Relaxed point defects in Al3BC3 (P-3c1)

Each is one defect in a periodic cell, named by the atoms that it adds and removes. Nearby atoms may have rearranged, and its site needn't be the most stable one. Unless it was free, the lattice is the bulk crystal's, which may come from another functional.

One interstitial C atom (Al54B18C55, charge -1, atomic moments summing to 0.6 μB), loosely relaxed in r2SCAN:
127
Lattice="8.8524 5.1109 0 0 10.2218 0 0 0 15.845" pbc="T T T"
B 8.824 8.522 0.148
B 3.274 8.866 0.15
B 3.288 11.497 0.065
B 5.899 3.408 0.165
C 4.305 10.185 0.299
C 8.736 5.149 1.336
C 2.825 5.165 1.324
C 5.781 6.852 1.327
C 5.619 10.288 1.283
C 8.672 11.95 1.328
C 2.813 1.783 1.443
C 5.781 3.467 1.589
C 2.812 8.527 1.57
C 8.66 8.579 1.565
Al 1.91 3.469 1.903
Al 4.753 5.229 1.942
Al 1.8 6.805 1.903
Al 7.707 6.774 1.944
Al 7.634 10.336 1.92
Al 7.835 13.679 1.946
Al 4.851 8.495 1.995
Al 1.813 10.318 1.962
Al 4.744 11.971 2.016
Al 5.799 3.468 3.726
Al 2.827 8.56 3.67
Al 8.721 8.569 3.675
C 1.83 3.462 3.947
C 7.721 10.27 3.943
Al 2.823 1.745 3.96
C 4.8 5.161 3.969
C 1.843 6.857 3.952
C 7.758 6.857 3.967
C 4.804 8.557 3.989
C 1.847 10.254 3.985
C 4.811 11.995 4.001
C 7.758 13.675 3.97
Al 2.824 5.152 4.13
Al 8.733 11.962 4.133
Al 8.745 5.149 4.171
Al 5.795 6.851 4.195
Al 5.763 10.274 4.214
Al 1.784 3.424 5.958
Al 4.833 5.08 5.987
Al 1.891 6.921 5.97
Al 7.808 6.921 5.988
Al 4.715 8.551 6.001
Al 1.918 10.221 5.98
Al 7.796 10.192 5.976
Al 4.798 12.05 5.996
Al 7.682 13.661 5.99
C 2.821 1.751 6.436
C 2.826 5.145 6.388
C 8.735 5.145 6.397
C 5.788 6.847 6.392
C 5.771 10.263 6.381
C 8.731 11.953 6.392
C 5.785 3.448 6.649
C 8.736 8.559 6.641
C 2.827 8.554 6.65
B 2.939 5.109 7.821
B 8.849 5.116 7.829
B 0 6.814 7.826
B 5.895 6.81 7.826
B 5.901 10.228 7.812
B 2.938 1.716 7.863
B 0.009 3.408 8.075
B 5.888 3.42 8.084
B 2.941 8.519 8.084
C 3.057 5.077 9.25
C 6.032 10.19 9.236
C 0.116 6.789 9.253
C 6.004 6.777 9.253
C 0.107 10.195 9.257
C 3.066 11.893 9.286
C 0.129 3.368 9.496
C 3.06 8.487 9.503
C 6 13.606 9.505
Al 1.145 1.582 9.893
Al 3.938 3.374 9.894
Al 1.134 5.149 9.871
Al 7.033 5.149 9.878
Al 4.068 6.708 9.872
Al 1.004 8.497 9.88
Al 6.917 8.476 9.853
Al 4.097 10.26 9.861
Al 7.033 11.831 9.858
Al 0.128 3.355 11.619
Al 3.067 8.49 11.646
Al 6.001 13.595 11.626
C 4.073 10.179 11.845
C 1.111 1.656 11.913
C 4.041 3.361 11.914
C 1.089 5.071 11.89
C 6.988 5.069 11.897
C 4.036 6.771 11.888
C 1.095 8.489 11.891
C 7.013 8.451 11.854
C 7.005 11.9 11.866
Al 3.064 5.067 12.125
Al 0.119 6.789 12.078
Al 5.998 6.773 12.083
Al 0.11 10.192 12.126
Al 6.043 10.172 12.081
Al 3.082 11.865 12.126
Al 1.044 5.007 13.911
Al 6.942 5.006 13.915
Al 3.975 6.882 13.915
Al 7.123 8.448 13.859
Al 1.202 8.47 13.928
Al 4.022 10.094 13.863
Al 6.973 11.969 13.876
Al 1.131 1.726 13.965
Al 4.083 3.316 13.96
C 6.154 10.164 14.185
C 3.06 5.076 14.311
C 0.114 6.777 14.317
C 6.017 6.786 14.311
C 0.107 10.183 14.32
C 3.094 11.844 14.393
C 3.055 8.489 14.535
C 0.134 3.36 14.571
C 6.014 13.584 14.581
B 5.718 10.151 15.569
B 2.944 5.124 15.74
B 5.895 6.824 15.739
B 0 10.22 15.749
B 8.821 11.924 15.743

One interstitial C atom (Al54B18C55, charge -3, atomic moments summing to 0.6 μB), loosely relaxed in r2SCAN:
127
Lattice="8.8524 5.1109 0 0 10.2218 0 0 0 15.845" pbc="T T T"
C 3.938 10.223 0.017
B 5.473 10.226 -0.001
B 0.008 3.401 0.144
B 5.9 3.411 0.138
B 3.161 8.893 0.069
B 0.009 10.225 0.103
C 0.019 6.844 1.298
C 5.904 6.84 1.306
C 2.918 1.812 1.359
C 2.962 5.15 1.37
C 0.014 0.031 1.54
C 5.974 10.256 1.495
C 0.008 3.438 1.573
C 5.91 3.445 1.567
C 2.921 8.49 1.555
Al 2.049 3.437 1.935
Al 4.896 5.218 1.939
Al 1.941 6.812 1.913
Al 7.796 6.842 1.944
Al 4.951 8.527 1.919
Al 2.061 10.33 1.947
Al 7.892 10.324 1.911
Al 4.826 11.911 1.939
Al 7.931 13.59 1.94
Al 0.015 3.448 3.714
Al 5.909 3.434 3.706
Al 2.961 8.544 3.663
Al 5.911 10.25 3.717
Al 0.02 0.029 3.756
C 1.974 3.446 3.973
C 4.929 5.145 3.961
C 1.974 6.845 3.967
C 7.883 6.85 3.964
C 4.931 8.543 3.956
C 1.971 10.247 3.98
C 7.886 10.255 3.957
C 4.939 11.969 3.966
C 7.882 13.658 3.961
Al 2.965 1.729 4.144
Al 2.951 5.145 4.072
Al 0.013 6.834 4.203
Al 5.911 6.854 4.201
Al 4.874 8.621 5.946
Al 1.904 3.451 5.977
Al 4.954 5.063 5.978
Al 7.96 6.843 5.984
Al 2.035 6.903 5.971
Al 1.946 10.182 5.97
Al 7.843 10.174 5.956
Al 5.008 11.96 5.953
Al 7.837 13.725 5.981
C 2.963 1.729 6.351
C 2.967 5.138 6.429
C 0.005 6.845 6.367
C 5.916 6.841 6.362
C 5.911 10.249 6.502
C 0.008 0.026 6.593
C 5.92 3.427 6.622
C 8.851 8.54 6.628
C 2.966 8.554 6.598
B 5.899 6.824 7.793
B 2.957 11.928 7.78
B 8.849 11.922 7.798
B 2.953 5.113 7.865
B 5.908 10.22 7.928
B 2.954 8.515 8.032
B 0.001 10.22 8.026
B 8.845 8.52 8.065
B 5.907 13.624 8.059
C 5.885 6.798 9.23
C 2.951 11.902 9.214
C 8.843 11.89 9.235
C 2.941 5.084 9.298
C 5.902 10.194 9.352
C 2.941 8.479 9.457
C 8.843 8.499 9.495
C 5.893 13.603 9.489
C 8.846 15.306 9.461
Al 1.068 1.665 9.884
Al 3.848 3.362 9.881
Al 1.004 5.155 9.883
Al 6.841 5.161 9.883
Al 3.959 6.748 9.886
Al 0.954 8.421 9.888
Al 6.791 8.482 9.902
Al 3.942 10.246 9.879
Al 6.927 11.832 9.902
Al 8.839 8.484 11.661
Al 5.888 13.594 11.669
Al 8.846 15.306 11.733
Al 2.949 8.497 11.811
C 3.922 10.197 11.837
C 0.97 1.673 11.888
C 3.927 3.376 11.886
C 0.971 5.08 11.899
C 6.873 5.078 11.899
C 3.933 6.772 11.891
C 0.965 8.486 11.891
C 6.879 8.48 11.904
C 6.879 11.901 11.904
Al 2.948 5.075 12.054
Al 5.879 10.195 12.109
Al 5.895 6.789 12.163
Al 2.945 11.888 12.188
Al 8.838 11.905 12.155
Al 0.945 1.697 13.934
Al 3.964 3.356 13.933
Al 0.951 5.003 13.92
Al 6.917 5.007 13.921
Al 3.849 6.84 13.923
Al 1.032 8.541 13.924
Al 6.954 8.546 13.939
Al 3.904 10.123 13.854
Al 6.819 11.91 13.943
C 2.907 1.725 14.26
C 2.942 5.072 14.347
C 5.899 6.78 14.291
C 5.96 10.192 14.341
C 8.844 11.898 14.287
C 2.9 8.433 14.44
C 5.896 13.606 14.549
C 8.846 15.308 14.515
C 0.002 3.368 14.561
B 0.006 6.818 15.712
B 5.901 6.811 15.717
B 3.164 11.56 15.745
B 2.953 5.11 15.782

One interstitial Al atom (Al55B18C54, charge +3), loosely relaxed in r2SCAN:
127
Lattice="8.8524 5.1109 0 0 10.2218 0 0 0 15.845" pbc="T T T"
B -0.001 3.402 0.136
B 5.908 3.416 0.146
B 2.784 8.23 0.123
Al 3.787 9.954 0.548
C 5.666 10.034 1.242
C 2.918 11.62 1.243
C 2.871 4.916 1.334
C 5.83 6.616 1.324
C 8.733 11.753 1.332
C 8.727 15.165 1.332
C 8.757 8.338 1.56
C 2.872 8.37 1.562
C 5.821 13.476 1.572
Al 1.946 3.26 1.966
Al 4.806 5.018 1.966
Al 1.795 6.508 1.996
Al 7.734 6.575 1.974
Al 7.764 10.124 1.962
Al 4.86 11.817 2.045
Al 7.853 13.476 1.97
Al 5.009 8.214 2.067
Al 1.672 10.148 2.07
Al 8.766 8.354 3.731
Al 2.858 8.349 3.777
Al 5.838 13.51 3.791
C 1.893 3.244 3.963
C 4.84 4.97 3.988
C 1.88 6.651 3.978
C 7.79 6.664 3.996
C 4.836 8.36 3.998
C 1.88 10.07 4
C 7.772 10.069 3.96
C 4.845 11.785 3.998
C 7.793 13.485 3.993
Al 2.882 4.95 4.195
Al 5.834 6.644 4.248
Al 2.874 11.771 4.245
Al 8.758 11.778 4.184
Al 5.816 10.069 4.253
Al 8.749 15.182 4.259
Al 1.808 3.268 6.008
Al 4.87 4.896 6.016
Al 1.918 6.723 6.009
Al 7.837 6.747 6.025
Al 4.764 8.371 6.032
Al 1.924 10.007 6.033
Al 7.833 10.008 6.005
Al 4.882 11.854 6.032
Al 7.719 13.478 6.022
C 2.861 4.953 6.405
C 5.821 6.659 6.415
C 5.817 10.07 6.412
C 2.87 11.771 6.41
C 8.768 11.761 6.402
C 8.77 15.181 6.423
C 2.866 8.357 6.639
C 8.775 8.375 6.64
C 5.823 13.479 6.644
B 2.949 1.718 7.84
B 2.948 5.118 7.831
B 0.006 6.814 7.83
B 5.903 6.812 7.844
B 5.915 10.229 7.84
B 0 0.001 7.851
B 0.006 3.422 8.067
B 5.906 3.412 8.07
B 2.949 8.51 8.066
C 0.093 6.981 9.25
C 0.087 0.156 9.271
C 3.032 1.875 9.261
C 3.04 5.282 9.25
C 5.984 6.971 9.265
C 5.999 10.386 9.261
C 0.089 3.577 9.479
C 5.992 3.573 9.481
C 3.041 8.684 9.477
Al 1.091 1.796 9.837
Al 3.946 3.581 9.835
Al 1.109 5.334 9.848
Al 4.056 6.899 9.846
Al 0.991 8.669 9.844
Al 6.898 8.663 9.836
Al 4.058 10.443 9.813
Al 7.021 12.024 9.838
Al 7.004 5.325 9.85
Al 0.093 3.576 11.594
Al 5.992 3.574 11.594
Al 3.04 8.681 11.568
C 4.029 10.393 11.831
C 1.063 1.869 11.858
Al 3.026 1.9 11.943
C 4.027 3.586 11.857
C 1.073 5.27 11.875
C 6.971 5.266 11.874
C 4.02 6.991 11.884
C 1.086 8.686 11.882
C 6.981 8.675 11.857
C 6.989 12.1 11.86
Al 0.084 0.167 12
Al 3.034 5.284 12.04
Al 0.104 6.977 12.017
Al 5.997 6.974 11.986
Al 6.025 10.392 11.972
Al 4.016 10.38 13.748
Al 1.003 1.93 13.858
Al 4.118 3.597 13.861
Al 1.034 5.212 13.891
Al 6.936 5.209 13.886
Al 4.035 7.022 13.882
Al 7.069 8.649 13.857
Al 1.105 8.713 13.881
Al 6.955 12.186 13.863
C 0.092 0.183 14.335
C 3.044 1.901 14.264
C 3.044 5.308 14.333
C 0.117 7.002 14.332
C 6.006 6.993 14.327
C 6.016 10.405 14.261
C 0.095 3.578 14.558
C 5.993 3.575 14.566
C 3.095 8.777 14.669
B 2.929 1.759 15.667
B 5.916 6.81 15.746
B 5.965 10.229 15.663
B 2.958 5.104 15.752
B 8.842 5.12 15.754
B 8.844 11.929 15.751

One interstitial Al atom (Al55B18C54, charge +2, atomic moments summing to 0.5 μB), loosely relaxed in r2SCAN:
127
Lattice="8.8524 5.1109 0 0 10.2218 0 0 0 15.845" pbc="T T T"
B -0.001 3.405 0.136
B 5.907 3.415 0.148
B 2.673 8.055 0.158
Al 3.733 9.865 0.526
C 5.665 10.044 1.225
C 2.917 11.627 1.228
C 2.879 4.932 1.328
C 5.829 6.638 1.331
C 8.735 11.771 1.33
C 8.739 15.18 1.33
C 2.908 8.441 1.615
C 8.76 8.354 1.559
C 5.82 13.484 1.573
Al 1.958 3.272 1.947
Al 1.841 6.594 1.924
Al 7.757 10.144 1.946
Al 4.802 5.032 1.961
Al 7.74 6.587 1.968
Al 4.848 11.801 2.014
Al 7.861 13.489 1.963
Al 4.993 8.248 2.08
Al 1.696 10.15 2.079
Al 2.864 8.366 3.741
Al 8.769 8.37 3.713
Al 5.837 13.515 3.763
C 7.775 10.083 3.95
C 1.895 3.257 3.951
C 4.842 4.979 3.984
C 1.883 6.668 3.958
C 7.791 6.679 3.989
C 4.844 8.372 4.017
C 1.878 10.084 4.016
C 4.843 11.795 3.981
C 7.794 13.496 3.986
Al 2.876 4.973 4.153
Al 5.819 10.082 4.24
Al 2.873 11.783 4.242
Al 8.772 11.79 4.158
Al 8.753 15.196 4.248
Al 5.835 6.659 4.252
Al 1.811 3.285 5.994
Al 4.868 4.904 6.008
Al 1.923 6.738 5.985
Al 7.838 6.761 6.015
Al 4.76 8.377 6.033
Al 1.927 10.015 6.032
Al 7.844 10.025 5.993
Al 4.884 11.867 6.016
Al 7.716 13.479 6.01
C 2.863 4.965 6.398
C 5.825 6.666 6.416
C 5.823 10.082 6.401
C 2.873 11.786 6.403
C 8.773 11.775 6.399
C 8.765 15.19 6.414
C 8.779 8.388 6.639
C 5.822 13.489 6.644
C 2.866 8.368 6.652
B 2.953 1.719 7.833
B 2.949 5.12 7.827
B 8.849 5.111 7.842
B 0.01 6.817 7.828
B 5.905 6.811 7.844
B 5.915 10.23 7.832
B 0.009 3.421 8.069
B 5.906 3.414 8.072
B 2.948 8.512 8.079
C 3.04 5.273 9.248
C 0.095 6.972 9.249
C 0.086 0.147 9.264
C 3.035 1.863 9.256
C 5.985 6.963 9.266
C 5.997 10.375 9.254
C 0.09 3.564 9.483
C 5.992 3.565 9.485
C 3.04 8.674 9.492
Al 1.098 1.778 9.845
Al 3.94 3.57 9.844
Al 6.894 8.655 9.844
Al 4.058 10.435 9.823
Al 7.023 12.011 9.844
Al 1.11 5.329 9.852
Al 7.008 5.322 9.856
Al 4.058 6.887 9.86
Al 0.985 8.662 9.859
Al 0.091 3.563 11.595
Al 5.991 3.56 11.594
Al 3.039 8.67 11.582
C 4.026 10.382 11.841
C 1.061 1.853 11.864
C 4.027 3.574 11.861
C 1.068 5.26 11.875
C 6.968 5.257 11.88
C 4.017 6.979 11.895
C 1.086 8.673 11.892
C 6.978 8.66 11.862
C 6.984 12.087 11.861
Al 0.083 0.148 12.032
Al 3.028 1.886 12.001
Al 5.987 6.963 12.039
Al 6.018 10.379 11.996
Al 3.033 5.274 12.056
Al 0.1 6.97 12.061
Al 4.006 10.345 13.775
Al 1.007 1.926 13.865
Al 4.115 3.587 13.867
Al 1.034 5.199 13.892
Al 6.934 5.196 13.894
Al 3.999 7.039 13.91
Al 7.066 8.647 13.864
Al 1.145 8.684 13.909
Al 6.954 12.173 13.868
C 6.023 10.397 14.249
C 0.096 0.168 14.327
C 3.041 1.896 14.252
C 3.046 5.284 14.312
C 0.102 6.983 14.314
C 5.998 6.982 14.328
C 0.091 3.566 14.557
C 5.992 3.565 14.568
C 3.091 8.762 14.724
B 2.937 1.756 15.656
B 2.953 5.147 15.745
B 8.85 5.122 15.75
B 0.037 6.835 15.747
B 5.958 10.237 15.653
B 5.913 6.817 15.751

One interstitial B atom (Al54B19C54, charge +3), loosely relaxed in r2SCAN:
127
Lattice="8.8524 5.1109 0 0 10.2218 0 0 0 15.845" pbc="T T T"
B 2.951 5.094 0.009
B 2.931 8.481 0.097
B 8.851 8.522 0.12
B 0.013 10.217 0.078
B 5.888 13.607 0.157
C 5.884 6.821 1.331
C 5.903 10.213 1.288
C 2.95 11.92 1.261
C 8.821 11.898 1.279
C 2.945 5.079 1.456
C 2.928 8.47 1.538
C 0.021 10.208 1.537
C 8.846 8.516 1.558
C 5.877 13.586 1.604
Al 4.985 8.544 1.817
Al 2.011 10.288 1.82
Al 4.859 11.821 1.82
Al 2.021 3.35 1.91
Al 4.904 5.18 1.92
Al 1.85 6.708 1.875
Al 7.799 6.803 1.919
Al 7.82 10.288 1.91
Al 7.932 13.549 1.925
Al 2.866 8.357 3.582
Al 5.897 3.405 3.677
Al 8.851 8.53 3.673
Al 2.945 5.11 3.868
Al 8.838 5.112 3.852
C 1.937 6.771 3.944
C 7.871 6.835 3.946
C 4.758 8.796 3.945
C 2.28 10.221 3.941
B 3.936 10.236 3.915
C 7.862 13.619 3.948
C 1.93 3.459 3.965
C 4.911 5.106 3.954
C 7.932 10.228 3.966
C 4.761 11.665 3.952
Al 0.003 6.819 4.215
Al 5.916 6.788 4.213
Al 2.849 1.863 4.32
Al 6.086 10.223 4.289
Al 1.881 3.536 6.031
Al 4.881 5.04 5.985
Al 2.043 6.847 5.996
Al 7.959 6.866 5.969
Al 7.987 10.161 6.035
Al 7.815 13.679 5.972
Al 4.816 8.551 6.071
Al 1.988 10.147 6.066
Al 4.941 11.969 6.099
C 5.889 6.843 6.297
C 2.926 1.736 6.372
C 0.02 6.837 6.361
C 0.022 10.231 6.432
C 5.938 10.222 6.386
C 2.951 5.138 6.529
C 0.006 3.402 6.648
C 5.894 3.405 6.585
C 2.944 8.521 6.646
B 5.897 6.834 7.748
B 2.925 1.737 7.816
B 0.012 6.834 7.801
B 5.941 10.221 7.837
B 0.017 10.229 7.887
B 5.898 3.407 8.039
B 2.953 5.131 7.973
B 0.001 3.405 8.09
B 2.944 8.515 8.091
C 2.953 1.707 9.235
C 0 6.82 9.227
C 5.904 6.825 9.175
C 0.002 0.006 9.319
C 5.907 10.226 9.256
C 2.953 5.119 9.4
C 5.904 3.414 9.462
C 2.953 8.524 9.507
C 8.85 8.523 9.507
Al 6.887 5.191 9.844
Al 1.04 1.666 9.868
Al 3.877 3.377 9.867
Al 0.977 5.187 9.875
Al 4.008 6.785 9.868
Al 0.916 8.488 9.866
Al 6.806 8.509 9.863
Al 3.972 10.294 9.868
Al 6.937 11.865 9.86
Al 2.953 8.523 11.641
Al 8.851 8.519 11.64
Al 5.909 13.631 11.624
Al 2.951 5.113 11.822
Al 8.849 5.112 11.846
C 0.977 1.697 11.882
C 3.945 3.408 11.875
C 0.98 5.111 11.879
C 6.885 5.112 11.879
C 3.94 6.814 11.879
C 0.982 8.525 11.882
C 6.882 8.511 11.872
C 3.932 10.226 11.866
C 6.886 11.928 11.868
Al 5.902 10.223 12.047
Al 2.949 1.712 12.1
Al 0.003 6.819 12.104
Al 5.901 6.815 12.117
Al 0.911 1.73 13.896
Al 3.993 3.46 13.882
Al 0.998 5.04 13.884
Al 6.899 5.04 13.914
Al 3.865 6.833 13.886
Al 6.97 8.524 13.881
Al 1.029 8.564 13.896
Al 3.901 10.153 13.868
Al 6.839 12.001 13.877
C 2.951 1.711 14.245
C 0.002 6.82 14.262
C 5.904 6.815 14.298
C 5.903 10.229 14.268
C 2.951 5.115 14.427
C 0 0.004 14.491
C 0.007 3.413 14.537
C 2.949 8.519 14.522
C 5.899 3.415 14.575
B 2.946 1.712 15.663
B 5.891 6.822 15.723
B 5.914 10.221 15.691
B 8.834 11.914 15.682

One interstitial B atom (Al54B19C54, charge +2, atomic moments summing to 0.4 μB), relaxed in r2SCAN:
127
Lattice="8.8524 5.1109 0 0 10.2218 0 0 0 15.845" pbc="T T T"
B 0 3.411 0.116
B 2.951 5.094 0.071
B 2.932 8.481 0.097
B 0.017 10.218 0.119
B 5.891 13.61 0.14
C 2.946 1.712 1.246
C 5.886 6.827 1.312
C 5.918 10.21 1.282
C 8.821 11.894 1.273
C 2.945 5.079 1.515
C 2.926 8.458 1.536
C 8.846 8.517 1.555
C 0.03 10.208 1.568
C 5.882 13.588 1.583
Al 2.01 3.328 1.918
Al 4.94 5.18 1.919
Al 1.843 6.736 1.882
Al 7.788 6.819 1.919
Al 4.98 8.558 1.859
Al 2.069 10.29 1.865
Al 7.819 10.285 1.917
Al 4.84 11.787 1.863
Al 7.917 13.537 1.919
Al 2.876 8.37 3.609
Al 8.849 8.525 3.695
Al 0.016 10.223 3.715
B 3.945 10.265 3.716
Al 5.883 13.598 3.671
Al 2.952 5.105 3.75
C 1.939 6.767 3.945
C 7.876 6.824 3.949
C 4.795 8.741 3.947
C 7.864 13.629 3.944
C 1.936 3.454 3.97
C 4.916 5.103 3.95
C 2.209 10.221 3.952
C 7.924 10.229 3.969
C 4.794 11.728 3.954
Al 0 6.826 4.223
Al 5.907 6.805 4.214
Al 2.852 1.843 4.339
Al 6.064 10.223 4.298
Al 1.893 3.547 6.027
Al 4.868 5.039 5.977
Al 2.052 6.826 5.99
Al 7.966 6.83 5.973
Al 4.81 8.546 6.031
Al 1.951 10.14 6.04
Al 7.978 10.158 6.029
Al 7.82 13.708 5.969
Al 4.945 11.979 6.065
C 5.888 6.834 6.301
C 2.925 1.732 6.367
C 0.017 6.835 6.353
C 5.93 10.222 6.382
C 0.008 10.225 6.545
C 0.006 3.397 6.635
C 5.896 3.411 6.588
C 2.953 5.135 6.587
C 2.939 8.519 6.63
B 5.896 6.83 7.743
B 2.929 1.731 7.804
B 0.01 6.834 7.788
B 5.93 10.221 7.83
B 0.006 0.004 7.99
B 5.9 3.412 8.035
B 2.954 5.13 8.025
B 0.001 3.404 8.075
B 2.945 8.516 8.071
C 2.956 1.707 9.226
C 5.905 6.829 9.175
C 8.849 11.932 9.217
C 5.907 10.227 9.252
C 0.002 0.007 9.424
C 5.903 3.412 9.462
C 2.953 5.121 9.454
C 2.954 8.526 9.492
C 8.85 8.527 9.496
Al 1.058 1.695 9.873
Al 3.891 3.358 9.868
Al 0.953 5.189 9.874
Al 6.854 5.192 9.854
Al 4.019 6.808 9.867
Al 0.934 8.46 9.871
Al 6.806 8.51 9.862
Al 3.971 10.293 9.864
Al 6.935 11.866 9.86
Al 5.908 13.632 11.644
Al 2.953 5.114 11.717
Al 8.851 5.113 11.707
Al 2.953 8.527 11.655
Al 8.847 8.521 11.652
C 0.976 1.702 11.882
C 3.942 3.409 11.876
C 0.983 5.11 11.88
C 6.886 5.112 11.88
C 3.936 6.817 11.879
C 0.982 8.522 11.884
C 6.879 8.51 11.872
C 3.934 10.228 11.863
C 6.888 11.928 11.868
Al 5.902 10.224 12.05
Al 2.948 1.712 12.119
Al 0.004 6.817 12.124
Al 5.898 6.812 12.132
Al 0.901 1.711 13.896
Al 3.986 3.477 13.886
Al 1.019 5.038 13.889
Al 6.923 5.042 13.912
Al 3.852 6.82 13.891
Al 6.969 8.528 13.884
Al 1.02 8.588 13.898
Al 3.901 10.151 13.871
Al 6.834 12 13.88
C 2.95 1.711 14.236
C 0.003 6.822 14.257
C 5.903 6.818 14.283
C 5.901 10.23 14.265
C 0.001 0.006 14.533
C 0.01 3.412 14.531
C 2.951 5.114 14.488
C 2.946 8.519 14.517
C 5.9 3.419 14.555
B 2.944 1.717 15.654
B 5.894 6.823 15.709
B 5.918 10.221 15.692
B 8.835 11.913 15.677

C in place of one Al atom (Al53B18C55, charge +1), loosely relaxed in r2SCAN:
126
Lattice="8.8524 5.1109 0 0 10.2218 0 0 0 15.845" pbc="T T T"
B 5.902 3.407 0.094
B 2.936 5.09 0.147
B 8.844 5.132 0.145
B 2.951 8.517 0.078
B 5.924 10.217 0.142
C 8.848 8.507 1.216
C 2.941 1.706 1.309
C 5.914 6.803 1.314
C 8.838 11.901 1.312
C 2.945 8.507 1.518
C 5.896 13.62 1.533
C 2.919 5.069 1.589
C 8.837 5.139 1.588
C 5.936 10.202 1.584
Al 1.857 3.32 1.873
Al 1.882 6.821 1.936
Al 7.85 6.939 1.874
Al 4.944 8.434 1.936
Al 7.988 10.16 1.871
Al 2.016 10.278 1.936
Al 4.843 11.922 1.947
Al 7.902 13.559 1.949
Al 4.95 5.165 1.951
Al 0.038 0.057 3.748
Al 2.867 5.105 3.747
Al 5.933 10.151 3.745
Al 2.948 8.51 3.764
Al 5.9 13.623 3.763
C 1.549 3.407 3.958
C 4.911 5.115 3.96
C 1.972 6.825 3.958
C 8.071 7.169 3.96
C 4.898 8.516 3.957
C 8.849 8.51 3.964
C 8.079 9.861 3.96
C 1.977 10.203 3.959
C 4.912 11.916 3.959
C 7.877 13.627 3.958
Al 2.878 1.687 4.223
Al 0.041 6.744 4.222
Al 5.927 6.876 4.221
Al 1.855 3.481 6.048
Al 4.881 5.037 5.97
Al 2.057 6.807 5.981
Al 7.989 6.861 6.046
Al 4.866 8.594 5.981
Al 1.92 10.135 5.982
Al 7.849 10.083 6.046
Al 4.993 11.924 5.973
Al 7.822 13.688 5.97
C 2.924 1.72 6.312
C 5.933 6.812 6.309
C 8.835 11.882 6.31
C 2.943 5.092 6.567
C 8.842 5.109 6.566
C 2.947 8.507 6.591
C 5.904 10.216 6.57
C 5.898 13.621 6.581
C 8.848 8.509 6.713
B 2.938 1.718 7.746
B 5.923 6.82 7.743
B 8.845 11.906 7.743
B 5.902 3.407 8.017
B 2.948 5.103 8.009
B 8.849 5.116 8.009
B 2.951 8.517 8.028
B 5.908 10.221 8.012
B 0 3.407 8.138
C 2.951 1.714 9.181
C 0.006 6.82 9.179
C 5.909 6.827 9.179
C 0.005 0.009 9.443
C 2.957 5.119 9.444
C 5.909 10.23 9.447
C 5.905 3.416 9.453
C 2.955 8.528 9.46
C 0.004 3.417 9.551
Al 1.065 1.72 9.89
Al 3.902 3.342 9.858
Al 0.937 5.178 9.89
Al 6.845 5.183 9.857
Al 4.02 6.823 9.86
Al 0.95 8.451 9.86
Al 6.861 8.45 9.892
Al 3.893 10.297 9.861
Al 6.969 11.934 9.858
Al 5.905 3.412 11.692
Al 2.96 5.12 11.67
Al 2.954 8.523 11.7
Al 0.004 10.222 11.67
Al 5.901 10.23 11.671
C 1.005 1.678 11.879
Al 0.004 3.413 11.854
C 3.934 3.411 11.884
C 1.002 5.143 11.88
C 6.89 5.115 11.881
C 3.94 6.813 11.882
C 0.981 8.522 11.884
C 6.854 8.519 11.881
C 3.94 10.228 11.882
C 6.889 11.925 11.881
Al 0.001 6.828 12.147
Al 5.9 6.812 12.147
Al 2.964 11.929 12.146
Al 0.926 1.656 13.87
Al 3.976 3.487 13.909
Al 6.935 5.043 13.908
Al 1.064 5.09 13.872
Al 3.855 6.812 13.909
Al 1.02 8.597 13.909
Al 6.873 8.601 13.872
Al 3.986 10.16 13.907
Al 6.803 11.927 13.908
C 0.007 3.416 14.224
C 2.957 1.712 14.283
C 0.002 6.826 14.286
C 5.904 6.82 14.287
C 5.907 3.415 14.507
C 2.956 8.526 14.493
C 0.002 0.006 14.558
C 2.958 5.12 14.559
C 5.904 10.232 14.554
B 0 3.406 15.637
B 2.946 1.71 15.71
B 5.911 6.812 15.714
B 8.846 11.915 15.712
